Relaxed structures from a DFT study of H on O's site in a stack of amorphous HfO2 between Ru(0001) electrodes

They can include metastable forms and reference structures, such as a clean host or a free molecule. Learned potentials proposed many of the starting structures, and made any amorphous part.

A periodic cell (HHf43O85Ru75), relaxed in r2SCAN:
204
Lattice="9.7515 0 0 0.3751 9.7442 0 0.8912 0.2495 27.3937" pbc="T T T"
Ru 9.486 0.397 0.036
Ru 2.331 1.028 0.032
Ru 7.594 2.357 0.03
Ru 3.016 3.55 -0.001
Ru 5.784 4.236 0.005
Ru 9.099 7.464 0.021
Ru 1.956 8.183 -0.001
Ru 0.423 2.9 0.116
Ru 8.333 4.873 0.056
Ru 3.853 0.569 2.041
Ru 6.47 1.225 2.026
Ru 4.598 3.176 2.033
Ru 2.725 5.145 1.999
Ru 5.339 5.801 1.998
Ru 7.963 6.419 2.037
Ru 0.851 7.061 2.022
Ru 3.488 7.719 1.999
Ru 6.11 8.377 1.992
Ru 1.614 9.668 2.049
Ru 9.094 1.868 2.129
Ru 1.971 2.52 2.147
Ru 7.23 3.812 2.14
Ru 9.857 4.481 2.12
Ru 8.713 9.014 2.056
Ru 9.477 0.347 4.213
Ru 2.368 1.007 4.217
Ru 4.985 1.652 4.197
Ru 7.587 2.299 4.222
Ru 0.479 2.96 4.232
Ru 3.105 3.646 4.197
Ru 5.716 4.299 4.175
Ru 8.357 4.929 4.201
Ru 1.246 5.579 4.195
Ru 3.86 6.22 4.185
Ru 6.46 6.879 4.191
Ru 9.116 7.522 4.19
Ru 1.989 8.162 4.197
Ru 4.611 8.817 4.19
Ru 7.216 9.464 4.192
Ru 9.092 1.88 6.334
Ru 4.611 3.195 6.293
Ru 7.211 3.848 6.334
Ru 9.858 4.492 6.344
Ru 2.72 5.163 6.32
Ru 7.973 6.44 6.271
Ru 0.842 7.096 6.343
Ru 3.48 7.746 6.344
Ru 1.594 9.692 6.346
Ru 3.848 0.583 6.374
Ru 6.475 1.246 6.365
Ru 1.986 2.546 6.352
Ru 5.356 5.79 6.357
Ru 6.08 8.403 6.354
Ru 8.714 9.043 6.361
Ru 9.479 0.361 8.387
Ru 4.992 1.757 8.395
Ru 7.633 2.369 8.426
Ru 0.457 2.966 8.419
Ru 3.125 3.676 8.353
Ru 5.719 4.277 8.402
Ru 8.386 4.933 8.365
Ru 1.215 5.572 8.408
Ru 6.532 6.925 8.417
Ru 9.087 7.488 8.383
Ru 1.966 8.173 8.392
Ru 4.569 8.818 8.432
Ru 2.371 1.056 8.484
Ru 3.85 6.196 8.503
Ru 7.158 9.552 8.454
O 7.643 7.098 10.293
O 9.011 2.263 10.421
O 6.422 0.274 10.561
O 2.455 1.351 10.646
H 9.526 6.646 10.749
O 3.805 5.89 10.825
Hf 2.293 7.188 10.875
Hf 3.063 3.311 10.999
Hf 9.126 4.195 11.002
Hf 5.898 6.083 11.027
Hf 4.41 0.179 11.196
O 10.171 6.222 11.355
Hf 7.931 8.714 11.523
O 9.878 9.191 11.527
Hf 0.618 1.245 11.617
O 4.628 2.167 11.631
O 7.199 4.598 11.607
O 3.04 8.831 11.697
O 1.151 3.353 11.775
O 5.778 8.028 11.861
O 3.469 4.013 12.901
O 8.102 7.014 13.015
O 9.214 4.57 13.149
O 5.484 5.778 13.101
O 2.132 6.954 13.095
O 9.098 1.718 13.329
O 4.281 0.29 13.357
O 1.841 1.344 13.437
O 7.477 9.39 13.48
Hf 4.501 2.387 13.746
Hf 7.24 4.61 13.724
Hf 9.964 6.497 13.711
Hf 2.771 9.033 13.761
O 6.359 2.885 13.87
Hf 6.21 7.731 13.92
Hf 3.546 5.678 14.169
Hf 0.682 2.922 14.361
O 4.237 7.66 14.384
O 10.397 8.644 14.416
O 1.522 4.913 14.538
Hf 8.371 0.5 14.805
O 6.878 6.089 15.122
O 4.319 4.208 15.271
O 8.699 3.788 15.377
O 4.318 1.609 15.669
O 9.577 6.498 15.762
O 2.723 9.376 15.795
O 9.91 1.453 15.932
O 6.294 8.522 15.869
O 2.573 6.701 16.143
O 7.322 1.456 16.241
O 1.921 3.067 16.187
Hf 1.097 8.248 16.495
O 8.787 8.813 16.474
Hf 4.662 9.499 16.505
Hf 1.293 5.073 16.63
Hf 7.493 7.003 16.809
Hf 4.024 3.172 16.957
Hf 7.948 3.295 17.134
O 5.395 6.438 17.647
O 5.919 3.511 17.74
Hf 1.016 1.868 17.799
O 3.055 4.741 17.806
O 9.962 3.858 17.946
O 7.864 5.293 17.872
Hf 7.501 0.208 17.98
O 5.526 0.618 17.996
O 0.996 6.614 18.061
O 3.877 8.701 18.119
O 1.046 9.559 18.135
O 3.045 1.738 18.21
Hf 3.35 6.762 18.339
O 8.539 1.901 18.503
O 7.476 8.057 18.55
Hf 6.034 5.144 19.034
Hf 4.375 0.78 19.686
Hf 9.626 5.472 19.708
O 4.326 6.007 20.013
O 2.456 7.54 20.011
O 8.641 9.714 20.085
O 7.376 6.094 20.238
Hf 1.046 8.977 20.203
O 1.582 4.801 20.303
O 10.437 1.531 20.384
O 8.492 3.897 20.37
O 9.534 7.396 20.441
O 5.57 8.744 20.405
O 6.178 1.437 20.646
O 5.651 4.04 20.69
Hf 7.48 8.059 20.73
Hf 8.369 1.958 20.841
O 3.231 9.705 20.774
O 3.631 2.447 20.866
Hf 3.241 4.527 21.317
Hf 4.042 7.756 21.367
Hf 7.074 5.005 22.009
Hf 2.027 1.417 22.066
O 5.944 6.848 22.162
O 1.254 9.258 22.204
Hf 5.354 2.419 22.256
O 2.982 6.227 22.409
O 7.342 3.006 22.48
O 8.918 5.655 22.486
O 2.038 3.42 22.69
O 7.735 8.598 22.74
O 8.937 1.286 22.765
O 4.78 4.235 22.942
O 3.99 1.148 22.991
O 4.097 8.336 23.338
Hf 9.456 9.104 23.585
O 6.977 5.335 24.102
O 10.408 7.4 24.067
Hf 6.21 7.472 24.126
O 1.734 1.268 24.152
Hf 2.678 6.899 24.292
Hf 8.014 2.221 24.409
Hf 9.167 5.79 24.445
O 6.005 2.361 24.452
O 9.387 3.674 24.471
Hf 1.664 3.243 24.723
Hf 3.562 0.238 24.754
Hf 5.355 4.302 24.968
O 1.621 5.329 25.035
O 4.627 6.315 25.03
O 8.469 0.407 25.188
O 7.972 7.386 25.16
O 5.708 9.103 25.23
O 3.574 3.494 25.316
O 2.647 8.587 25.382
Ru 2.03 5.74 27.322
Ru 4.731 6.415 27.282
Ru 7.447 7.095 27.283
Ru 5.526 9.08 27.321
Ru 8.179 9.761 27.318
Ru 5.89 1.94 27.351

A periodic cell (HHf43O85Ru75), relaxed in r2SCAN:
204
Lattice="9.7515 0 0 0.3751 9.7442 0 0.8912 0.2495 27.3937" pbc="T T T"
Ru 9.45 0.387 0.037
Ru 2.301 1.018 0.038
Ru 7.562 2.346 0.038
Ru 2.985 3.538 -0.001
Ru 5.748 4.224 0.013
Ru 9.065 7.454 0.023
Ru 1.923 8.176 -0.002
Ru 0.392 2.889 0.117
Ru 8.301 4.862 0.063
Ru 3.816 0.559 2.045
Ru 6.434 1.214 2.033
Ru 4.562 3.166 2.038
Ru 2.689 5.134 2.001
Ru 5.303 5.792 2.003
Ru 7.929 6.411 2.04
Ru 0.816 7.052 2.024
Ru 3.452 7.71 2.001
Ru 6.075 8.368 1.998
Ru 9.061 1.858 2.132
Ru 1.934 2.511 2.147
Ru 7.193 3.802 2.142
Ru 9.821 4.472 2.123
Ru 8.678 9.005 2.061
Ru 1.577 9.66 2.054
Ru 9.436 0.338 4.222
Ru 2.328 0.999 4.224
Ru 4.948 1.642 4.2
Ru 7.555 2.285 4.226
Ru 0.438 2.949 4.238
Ru 3.063 3.635 4.199
Ru 5.675 4.289 4.174
Ru 8.319 4.921 4.205
Ru 1.205 5.57 4.201
Ru 3.819 6.211 4.188
Ru 6.424 6.869 4.195
Ru 9.075 7.514 4.196
Ru 1.953 8.155 4.196
Ru 4.573 8.807 4.194
Ru 7.181 9.454 4.198
Ru 4.567 3.185 6.297
Ru 7.168 3.833 6.325
Ru 9.811 4.483 6.345
Ru 2.68 5.154 6.321
Ru 7.934 6.429 6.286
Ru 0.804 7.091 6.344
Ru 3.437 7.735 6.349
Ru 3.806 0.572 6.377
Ru 6.437 1.239 6.377
Ru 9.058 1.864 6.366
Ru 1.937 2.531 6.354
Ru 5.313 5.782 6.353
Ru 6.041 8.398 6.359
Ru 8.672 9.032 6.378
Ru 1.558 9.683 6.356
Ru 8.309 4.932 8.349
Ru 9.446 0.324 8.419
Ru 4.949 1.75 8.392
Ru 7.584 2.362 8.438
Ru 3.093 3.654 8.355
Ru 5.684 4.267 8.391
Ru 1.166 5.603 8.423
Ru 6.483 6.918 8.416
Ru 9.041 7.459 8.403
Ru 1.939 8.16 8.389
Ru 4.526 8.811 8.434
Ru 2.343 1.048 8.504
Ru 10.124 2.931 8.452
Ru 3.824 6.198 8.501
Ru 7.118 9.543 8.461
H 1.713 4.147 9.447
O 7.581 7.085 10.26
O 9.096 2.529 10.413
O 6.439 0.243 10.561
O 2.499 1.432 10.649
O 3.779 5.785 10.834
Hf 2.282 7.159 10.916
Hf 9.265 4.507 11.044
Hf 3.156 3.419 11.091
Hf 5.881 6.114 11.072
Hf 4.431 0.219 11.213
O 9.859 9.365 11.342
O 10.313 6.29 11.519
Hf 7.997 8.679 11.488
Hf 0.628 1.391 11.571
O 7.267 4.709 11.624
O 4.674 2.212 11.67
O 3.057 8.853 11.671
O 1.233 3.457 11.819
O 5.781 8.04 11.889
O 3.548 4.059 12.988
O 8.157 7.044 13.036
O 9.26 4.599 13.18
O 5.5 5.844 13.154
O 2.326 7.023 13.192
O 4.324 0.325 13.343
O 9.142 1.764 13.32
O 1.879 1.391 13.418
O 7.542 9.425 13.429
Hf 10.093 6.53 13.647
Hf 7.3 4.659 13.742
Hf 2.833 9.098 13.745
Hf 4.566 2.422 13.799
O 6.421 2.934 13.888
Hf 6.301 7.778 13.938
Hf 3.635 5.75 14.302
Hf 0.737 2.953 14.354
O 10.439 8.66 14.363
O 1.582 4.954 14.544
O 4.355 7.795 14.588
Hf 8.423 0.525 14.779
O 6.91 6.109 15.152
O 4.381 4.192 15.321
O 8.761 3.832 15.399
O 4.348 1.566 15.691
O 9.619 6.53 15.763
O 2.725 9.426 15.775
O 9.941 1.477 15.915
O 6.484 8.563 15.884
O 7.352 1.472 16.215
O 1.955 3.074 16.179
O 2.618 6.69 16.154
Hf 4.699 9.39 16.432
Hf 1.17 8.278 16.489
O 8.901 8.861 16.474
Hf 1.301 5.07 16.634
Hf 7.712 7.019 16.751
Hf 4.044 3.141 16.983
Hf 7.971 3.298 17.13
O 5.324 6.416 17.656
Hf 1.035 1.869 17.788
O 5.946 3.504 17.752
O 3.05 4.718 17.818
Hf 7.487 0.206 17.939
O 7.893 5.304 17.866
O 5.512 0.582 17.964
O 9.979 3.849 17.952
O 1.003 6.615 18.058
O 3.852 8.685 18.054
O 1.103 9.567 18.142
O 3.04 1.762 18.25
Hf 3.358 6.737 18.348
O 8.544 1.886 18.488
O 7.528 8.035 18.507
Hf 6.048 5.169 19.002
Hf 4.376 0.771 19.658
Hf 9.63 5.473 19.708
O 4.328 6.003 20.038
O 2.466 7.548 20.015
O 8.642 9.711 20.06
O 7.383 6.103 20.235
Hf 1.054 8.978 20.195
O 1.587 4.805 20.307
O 10.434 1.53 20.393
O 8.496 3.895 20.355
O 9.545 7.397 20.448
O 5.57 8.719 20.366
O 6.171 1.424 20.628
O 5.662 4.044 20.671
Hf 7.49 8.069 20.706
Hf 8.371 1.956 20.816
O 3.244 9.709 20.77
O 3.635 2.449 20.868
Hf 3.255 4.532 21.303
Hf 4.046 7.752 21.365
Hf 7.061 5.005 21.993
Hf 2.035 1.419 22.057
Hf 5.352 2.412 22.233
O 5.936 6.845 22.165
O 1.265 9.26 22.203
O 2.981 6.224 22.413
O 7.339 3.001 22.463
O 8.915 5.634 22.483
O 2.037 3.421 22.69
O 7.742 8.584 22.729
O 8.925 1.278 22.75
O 4.783 4.231 22.931
O 3.996 1.143 22.991
O 4.098 8.331 23.345
Hf 9.461 9.102 23.57
O 1.734 1.267 24.147
O 6.969 5.331 24.096
O 10.395 7.392 24.059
Hf 6.198 7.464 24.124
Hf 2.666 6.89 24.289
Hf 8.009 2.213 24.382
O 6.003 2.36 24.442
Hf 9.152 5.784 24.435
O 9.377 3.665 24.483
Hf 3.554 0.226 24.744
Hf 1.661 3.243 24.707
Hf 5.349 4.293 24.957
O 1.603 5.327 25.045
O 4.616 6.306 25.034
O 8.471 0.406 25.18
O 7.956 7.373 25.173
O 5.699 9.096 25.239
O 3.563 3.502 25.313
O 2.63 8.581 25.378
Ru 1.997 5.731 27.327
Ru 4.7 6.408 27.285
Ru 7.415 7.083 27.289
Ru 5.494 9.07 27.325
Ru 8.145 9.75 27.322
Ru 5.856 1.93 27.357

A periodic cell (HHf43O85Ru75), relaxed in r2SCAN:
204
Lattice="9.7515 0 0 0.3751 9.7442 0 0.8912 0.2495 27.3937" pbc="T T T"
Ru 9.483 0.354 0.044
Ru 2.33 0.99 0.045
Ru 7.591 2.314 0.044
Ru 3.012 3.509 0
Ru 5.774 4.194 0.013
Ru 9.093 7.426 0.03
Ru 1.95 8.15 0.007
Ru 0.419 2.858 0.122
Ru 8.328 4.828 0.065
Ru 6.463 1.18 2.041
Ru 4.59 3.133 2.041
Ru 2.718 5.102 2.003
Ru 5.333 5.759 2.003
Ru 7.958 6.378 2.046
Ru 0.847 7.018 2.033
Ru 3.481 7.677 2.01
Ru 6.106 8.334 2.001
Ru 3.847 0.527 2.052
Ru 9.092 1.821 2.137
Ru 7.222 3.767 2.139
Ru 9.853 4.439 2.126
Ru 8.711 8.974 2.065
Ru 1.605 9.628 2.064
Ru 1.966 2.474 2.157
Ru 9.469 0.303 4.238
Ru 2.358 0.961 4.231
Ru 4.981 1.608 4.205
Ru 7.591 2.247 4.229
Ru 0.467 2.911 4.238
Ru 3.092 3.603 4.197
Ru 5.707 4.253 4.178
Ru 8.351 4.886 4.205
Ru 1.237 5.535 4.215
Ru 3.851 6.176 4.188
Ru 6.459 6.833 4.197
Ru 9.109 7.478 4.203
Ru 1.982 8.12 4.205
Ru 4.604 8.77 4.196
Ru 7.214 9.418 4.201
Ru 4.593 3.146 6.302
Ru 7.202 3.792 6.318
Ru 9.836 4.433 6.341
Ru 2.729 5.107 6.321
Ru 7.974 6.388 6.301
Ru 3.839 0.53 6.38
Ru 6.479 1.201 6.376
Ru 9.096 1.819 6.385
Ru 1.971 2.501 6.356
Ru 5.346 5.742 6.358
Ru 0.836 7.058 6.357
Ru 3.471 7.692 6.351
Ru 6.074 8.359 6.354
Ru 8.703 8.99 6.393
Ru 1.592 9.646 6.378
Ru 3.139 3.613 8.338
Ru 8.336 4.891 8.339
Ru 4.989 1.713 8.392
Ru 7.628 2.322 8.448
Ru 0.407 2.892 8.438
Ru 5.72 4.223 8.387
Ru 1.223 5.508 8.447
Ru 6.519 6.882 8.414
Ru 9.076 7.406 8.41
Ru 1.977 8.124 8.396
Ru 4.553 8.766 8.433
Ru 7.139 9.5 8.448
Ru 9.472 0.254 8.479
Ru 2.38 1.037 8.51
Ru 3.865 6.15 8.508
H 1.485 5.088 10.023
O 7.542 7.139 10.277
O 9.085 2.655 10.373
O 6.355 0.267 10.533
O 2.463 1.463 10.653
O 3.783 5.787 10.829
Hf 2.249 7.14 10.914
Hf 9.283 4.629 11.033
Hf 3.12 3.476 11.063
Hf 5.862 6.158 11.086
O 9.721 9.549 11.078
Hf 4.351 0.257 11.206
Hf 0.577 1.477 11.544
Hf 7.939 8.743 11.475
O 7.262 4.767 11.614
O 10.198 6.496 11.57
O 4.628 2.257 11.65
O 2.967 8.873 11.659
O 1.205 3.516 11.822
O 5.732 8.08 11.898
O 3.517 4.103 12.978
O 8.106 7.086 13.076
O 9.249 4.656 13.173
O 5.474 5.879 13.16
O 2.315 7.026 13.198
O 4.267 0.365 13.315
O 9.112 1.79 13.304
O 1.84 1.429 13.414
O 7.509 9.477 13.416
Hf 7.285 4.696 13.735
Hf 10.065 6.577 13.675
Hf 2.798 9.129 13.738
Hf 4.532 2.463 13.78
O 6.388 2.973 13.857
Hf 6.28 7.811 13.942
Hf 3.617 5.78 14.306
O 10.406 8.691 14.336
Hf 0.714 2.984 14.352
O 1.556 4.981 14.56
O 4.328 7.844 14.598
Hf 8.387 0.565 14.78
O 6.87 6.127 15.164
O 4.351 4.202 15.313
O 8.716 3.855 15.377
O 4.323 1.581 15.673
O 9.594 6.563 15.789
O 2.683 9.455 15.772
O 9.905 1.517 15.91
O 6.464 8.597 15.881
O 7.316 1.504 16.213
O 1.934 3.092 16.18
O 2.603 6.72 16.155
Hf 4.665 9.408 16.421
Hf 1.143 8.302 16.501
O 8.878 8.899 16.465
Hf 1.3 5.094 16.644
Hf 7.678 7.04 16.755
Hf 4.031 3.148 16.976
Hf 7.953 3.325 17.122
O 5.928 3.527 17.744
O 5.317 6.45 17.66
Hf 1.013 1.892 17.783
O 3.047 4.739 17.812
Hf 7.461 0.233 17.938
O 9.962 3.876 17.948
O 7.872 5.325 17.863
O 5.485 0.605 17.956
O 1.006 6.64 18.067
O 3.826 8.711 18.052
O 1.082 9.59 18.143
O 3.018 1.784 18.249
Hf 3.345 6.76 18.351
O 8.53 1.908 18.481
O 7.514 8.062 18.507
Hf 6.031 5.187 19.001
Hf 4.359 0.784 19.657
Hf 9.622 5.488 19.718
O 4.314 6.017 20.038
O 2.455 7.563 20.024
O 8.63 9.729 20.06
O 7.37 6.119 20.233
Hf 1.043 8.995 20.199
O 1.579 4.815 20.311
O 10.423 1.546 20.401
O 8.484 3.91 20.354
O 9.532 7.415 20.449
O 5.555 8.731 20.366
O 6.158 1.434 20.62
O 5.65 4.056 20.668
Hf 7.478 8.085 20.705
Hf 8.365 1.969 20.816
O 3.231 9.721 20.773
O 3.626 2.457 20.872
Hf 3.249 4.54 21.308
Hf 4.036 7.763 21.371
Hf 7.052 5.012 21.988
Hf 2.029 1.428 22.065
Hf 5.347 2.417 22.233
O 5.928 6.853 22.166
O 1.257 9.269 22.207
O 2.977 6.23 22.418
O 7.334 3.009 22.459
O 8.912 5.643 22.473
O 2.036 3.428 22.699
O 7.735 8.588 22.731
O 8.912 1.278 22.751
O 4.785 4.236 22.932
O 3.993 1.147 22.994
O 4.095 8.336 23.351
Hf 9.455 9.102 23.575
O 6.972 5.332 24.092
O 10.4 7.393 24.06
Hf 6.201 7.465 24.125
O 1.734 1.269 24.154
Hf 2.67 6.892 24.298
Hf 8.011 2.217 24.381
O 6.005 2.357 24.437
Hf 9.154 5.784 24.424
O 9.379 3.67 24.476
Hf 1.663 3.244 24.721
Hf 3.559 0.23 24.75
Hf 5.353 4.291 24.958
O 4.622 6.303 25.037
O 1.612 5.327 25.055
O 8.473 0.41 25.184
O 7.963 7.37 25.168
O 5.703 9.092 25.244
O 3.572 3.491 25.313
O 2.639 8.58 25.39
Ru 2.026 5.7 27.333
Ru 4.725 6.381 27.289
Ru 7.444 7.056 27.289
Ru 5.519 9.041 27.332
Ru 8.173 9.719 27.327
Ru 5.881 1.901 27.362

A periodic cell (HHf43O85Ru75), relaxed in r2SCAN:
204
Lattice="9.7515 0 0 0.3751 9.7442 0 0.8912 0.2495 27.3937" pbc="T T T"
Ru 9.492 0.378 0.035
Ru 2.339 1.01 0.035
Ru 7.601 2.338 0.033
Ru 3.017 3.531 -0.002
Ru 5.787 4.218 0.005
Ru 9.104 7.447 0.021
Ru 1.958 8.169 0.001
Ru 0.428 2.883 0.12
Ru 8.335 4.851 0.058
Ru 3.857 0.552 2.042
Ru 6.474 1.205 2.027
Ru 4.6 3.157 2.033
Ru 2.729 5.125 1.999
Ru 5.342 5.782 1.996
Ru 7.966 6.401 2.036
Ru 0.856 7.043 2.025
Ru 3.491 7.701 2
Ru 6.113 8.358 1.991
Ru 9.101 1.847 2.129
Ru 1.974 2.5 2.149
Ru 7.232 3.791 2.136
Ru 9.861 4.462 2.122
Ru 8.718 8.998 2.055
Ru 1.618 9.651 2.051
Ru 9.481 0.329 4.218
Ru 2.373 0.987 4.221
Ru 4.991 1.633 4.196
Ru 7.599 2.275 4.219
Ru 0.48 2.936 4.239
Ru 3.104 3.623 4.195
Ru 5.717 4.28 4.17
Ru 8.358 4.911 4.202
Ru 1.25 5.558 4.199
Ru 3.863 6.201 4.183
Ru 6.467 6.86 4.187
Ru 9.118 7.503 4.187
Ru 1.992 8.143 4.199
Ru 4.615 8.798 4.189
Ru 7.22 9.443 4.189
Ru 4.609 3.177 6.295
Ru 7.203 3.813 6.318
Ru 9.864 4.467 6.337
Ru 2.727 5.137 6.32
Ru 5.36 5.767 6.347
Ru 7.975 6.427 6.282
Ru 0.848 7.082 6.338
Ru 3.487 7.724 6.344
Ru 3.853 0.562 6.377
Ru 6.487 1.229 6.37
Ru 9.103 1.857 6.36
Ru 1.985 2.526 6.358
Ru 6.084 8.383 6.351
Ru 8.711 9.03 6.366
Ru 1.604 9.675 6.356
Ru 8.346 4.907 8.336
Ru 9.486 0.309 8.42
Ru 5.002 1.749 8.391
Ru 7.646 2.351 8.44
Ru 0.451 2.94 8.449
Ru 3.122 3.648 8.35
Ru 5.721 4.255 8.389
Ru 1.258 5.561 8.415
Ru 6.531 6.916 8.417
Ru 9.104 7.495 8.369
Ru 1.99 8.155 8.39
Ru 4.566 8.788 8.429
Ru 7.153 9.531 8.448
Ru 2.385 1.056 8.499
Ru 3.852 6.175 8.497
H 9.444 5.806 9.401
O 7.48 7.145 10.297
O 9.097 2.526 10.383
O 6.354 0.266 10.541
O 2.47 1.449 10.643
O 3.765 5.798 10.857
Hf 2.259 7.15 10.923
Hf 3.101 3.455 11.068
Hf 9.236 4.482 11.079
Hf 5.852 6.135 11.098
Hf 4.353 0.247 11.216
O 9.775 9.399 11.293
Hf 7.915 8.726 11.501
Hf 0.608 1.378 11.579
O 7.232 4.714 11.638
O 10.297 6.282 11.552
O 4.622 2.245 11.659
O 2.958 8.887 11.674
O 1.195 3.45 11.837
O 5.706 8.066 11.924
O 3.502 4.085 12.982
O 8.123 7.066 13.043
O 9.223 4.605 13.195
O 5.471 5.856 13.175
O 2.304 7.036 13.206
O 4.262 0.354 13.329
O 9.104 1.768 13.317
O 1.836 1.398 13.427
O 7.488 9.448 13.446
Hf 10.059 6.547 13.653
Hf 4.516 2.443 13.789
Hf 7.262 4.66 13.758
Hf 2.798 9.107 13.758
O 6.377 2.937 13.883
Hf 6.271 7.784 13.957
Hf 3.602 5.76 14.307
Hf 0.701 2.965 14.352
O 10.402 8.668 14.364
O 1.546 4.965 14.55
O 4.326 7.821 14.607
Hf 8.388 0.538 14.789
O 6.882 6.114 15.165
O 4.345 4.196 15.318
O 8.717 3.831 15.401
O 4.315 1.57 15.684
O 9.59 6.537 15.778
O 2.684 9.437 15.789
O 9.906 1.488 15.917
O 6.455 8.57 15.898
O 7.319 1.48 16.226
O 1.926 3.078 16.177
O 2.592 6.698 16.159
Hf 4.666 9.397 16.437
Hf 1.136 8.281 16.501
O 8.871 8.871 16.481
Hf 1.279 5.075 16.642
Hf 7.683 7.023 16.764
Hf 4.02 3.14 16.983
Hf 7.946 3.302 17.14
O 5.304 6.423 17.661
Hf 1.01 1.872 17.784
O 5.919 3.509 17.754
O 3.029 4.722 17.818
Hf 7.459 0.212 17.949
O 7.868 5.307 17.87
O 5.484 0.591 17.966
O 9.958 3.853 17.956
O 0.985 6.617 18.069
O 3.829 8.69 18.063
O 1.077 9.57 18.149
O 3.015 1.766 18.251
Hf 3.336 6.74 18.352
O 8.526 1.887 18.494
O 7.503 8.041 18.517
Hf 6.026 5.172 19.006
Hf 4.355 0.773 19.662
Hf 9.618 5.474 19.724
O 4.31 6.005 20.041
O 2.447 7.547 20.024
O 8.624 9.712 20.069
O 7.366 6.102 20.237
Hf 1.036 8.979 20.203
O 1.575 4.803 20.316
O 10.417 1.532 20.407
O 8.477 3.894 20.358
O 5.551 8.723 20.373
O 9.527 7.4 20.456
O 6.155 1.425 20.626
O 5.642 4.044 20.674
Hf 7.471 8.067 20.71
Hf 8.36 1.954 20.822
O 3.225 9.709 20.775
O 3.621 2.446 20.873
Hf 3.247 4.529 21.308
Hf 4.03 7.752 21.369
Hf 7.049 5 21.992
Hf 2.023 1.416 22.065
Hf 5.343 2.408 22.236
O 5.926 6.843 22.166
O 1.252 9.257 22.212
O 2.976 6.22 22.419
O 7.329 2.998 22.467
O 8.911 5.63 22.473
O 2.034 3.418 22.698
O 7.726 8.581 22.734
O 8.909 1.268 22.758
O 4.783 4.229 22.937
O 3.99 1.14 22.995
O 4.09 8.329 23.348
Hf 9.448 9.091 23.578
O 6.972 5.329 24.094
O 10.399 7.385 24.058
Hf 6.202 7.463 24.122
O 1.731 1.263 24.155
Hf 2.669 6.888 24.295
Hf 8.008 2.209 24.388
Hf 9.155 5.777 24.425
O 6.003 2.354 24.451
O 9.379 3.661 24.48
Hf 1.663 3.239 24.714
Hf 3.931 9.968 24.748
Hf 5.353 4.29 24.958
O 1.611 5.321 25.048
O 4.622 6.304 25.035
O 8.468 0.4 25.188
O 7.967 7.372 25.16
O 5.704 9.094 25.234
O 3.57 3.491 25.317
O 2.632 8.578 25.387
Ru 5.892 1.924 27.349
Ru 2.034 5.722 27.327
Ru 4.732 6.398 27.282
Ru 7.452 7.079 27.282
Ru 5.528 9.063 27.321
Ru 8.183 9.742 27.317
